Relaxed surfaces of Ag2MgSiS4 (I-42m)

Miller indices refer to the conventional cell with roughly a = 5.5 Å, c = 11.6 Å. A slab's termination, or an adsorbate's site, needn't be the most stable one. Unless it was free, the lattice is the bulk crystal's, which may come from another functional.

A (110) slab with H added as an adsorbate (6 Ag, 1 H, 3 Mg, 12 S and 3 Si atoms, net moment 1 μB), relaxed in r2SCAN with the first 14 atoms held:
25
Lattice="6.973 0 0 -2.6851 6.4353 0 0 0 25.9995" pbc="T T F"
S 1.122 3.756 6
Ag 0.538 5.916 6.637
S 4.201 3.986 7.608
Si 2.153 3.354 7.739
S 2.168 1.162 7.881
Mg -2.487 6.256 8.335
Ag -1.325 3.504 9.609
S 1.19 3.932 9.604
Ag 0.748 6.408 9.764
S 5.862 0.862 10.059
Si -0.033 0.127 11.75
S 2.005 0.806 11.75
Mg 2.226 3.28 11.75
S 4.441 4.418 11.75
S 5.872 0.841 13.439
Ag 3.378 0.11 13.804
Ag -1.319 3.405 13.802
S 1.16 4.019 13.848
Mg 6.833 0.096 15.59
Si 2.21 3.387 15.621
S 2.112 1.226 15.756
S 4.225 4.04 15.755
Ag 4.118 0.04 16.722
H 5.604 0.917 16.775
S 1.28 4.163 17.346

A (110) slab with H added as an adsorbate (6 Ag, 1 H, 3 Mg, 12 S and 3 Si atoms, net moment 0.8 μB), relaxed in r2SCAN with the first 14 atoms held:
25
Lattice="6.973 0 0 -2.6851 6.4353 0 0 0 25.9995" pbc="T T F"
S 1.122 3.756 6
Ag 0.538 5.916 6.637
S 4.201 3.986 7.608
Si 2.153 3.354 7.739
S 2.168 1.162 7.881
Mg -2.487 6.256 8.335
Ag -1.325 3.504 9.609
S 1.19 3.932 9.604
Ag 0.748 6.408 9.764
S 5.862 0.862 10.059
Si -0.033 0.127 11.75
S 2.005 0.806 11.75
Mg 2.226 3.28 11.75
S 4.441 4.418 11.75
S 5.882 0.769 13.489
Ag -1.003 3.438 13.762
Ag 0.459 6.105 13.783
S 1.594 3.795 14.124
Mg -2.204 5.814 14.762
Si 2.628 3.046 15.81
S 2.113 0.972 15.944
S 4.603 3.69 16.07
Ag 0.82 5.798 16.879
H 0.558 3.152 17.618
S 1.738 3.796 17.732

A (110) slab (6 Ag, 3 Mg, 12 S and 3 Si atoms), relaxed in r2SCAN with the first 14 atoms held:
24
Lattice="6.973 0 0 -2.6851 6.4353 0 0 0 25.9995" pbc="T T F"
S 1.122 3.756 6
Ag 0.538 5.916 6.637
S 4.201 3.986 7.608
Si 2.153 3.354 7.739
S 2.168 1.162 7.881
Mg -2.487 6.256 8.335
Ag -1.325 3.504 9.609
S 1.19 3.932 9.604
Ag 0.748 6.408 9.764
S 5.862 0.862 10.059
Si -0.033 0.127 11.75
S 2.005 0.806 11.75
Mg 2.226 3.28 11.75
S 4.441 4.418 11.75
S 5.869 0.866 13.442
Ag 0.753 6.426 13.751
Ag -1.318 3.51 13.881
S 1.196 3.947 13.895
Mg -2.473 6.267 15.168
S 2.171 1.181 15.624
Si 2.165 3.373 15.759
S 4.216 3.993 15.886
Ag 0.553 5.941 16.87
S 1.151 3.786 17.504

A (110) slab (6 Ag, 3 Mg, 12 S and 3 Si atoms), relaxed in HSE06+D4 with the first 14 atoms held:
24
Lattice="6.973 0 0 -2.6851 6.4353 0 0 0 25.9995" pbc="T T F"
S 1.122 3.756 6
Ag 0.538 5.916 6.637
S 4.201 3.986 7.608
Si 2.153 3.354 7.739
S 2.168 1.162 7.881
Mg -2.487 6.256 8.335
Ag -1.325 3.504 9.609
S 1.19 3.932 9.604
Ag 0.748 6.408 9.764
S 5.862 0.862 10.059
Si -0.033 0.127 11.75
S 2.005 0.806 11.75
Mg 2.226 3.28 11.75
S 4.441 4.418 11.75
S 5.888 0.859 13.444
Ag 0.807 6.401 13.637
Ag -1.302 3.464 13.828
S 1.195 3.935 13.841
Mg -2.441 6.251 15.131
S 2.211 1.164 15.522
Si 2.176 3.346 15.68
S 4.217 3.982 15.816
Ag 0.578 5.944 16.816
S 1.128 3.752 17.401

A (110) slab with H added as an adsorbate (6 Ag, 1 H, 3 Mg, 12 S and 3 Si atoms, net moment 1 μB), relaxed in HSE06+D4 with the first 14 atoms held:
25
Lattice="6.973 0 0 -2.6851 6.4353 0 0 0 25.9995" pbc="T T F"
S 1.122 3.756 6
Ag 0.538 5.916 6.637
S 4.201 3.986 7.608
Si 2.153 3.354 7.739
S 2.168 1.162 7.881
Mg -2.487 6.256 8.335
Ag -1.325 3.504 9.609
S 1.19 3.932 9.604
Ag 0.748 6.408 9.764
S 5.862 0.862 10.059
Si -0.033 0.127 11.75
S 2.005 0.806 11.75
Mg 2.226 3.28 11.75
S 4.441 4.418 11.75
S 5.888 0.826 13.447
Ag 3.409 0.113 13.728
Ag -1.321 3.369 13.753
S 1.157 4.021 13.809
Si 2.236 3.373 15.53
Mg 6.874 0.089 15.553
S 2.136 1.232 15.701
S 4.229 4.038 15.727
Ag 4.166 0.118 16.685
H 5.713 0.888 16.793
S 1.338 4.206 17.268
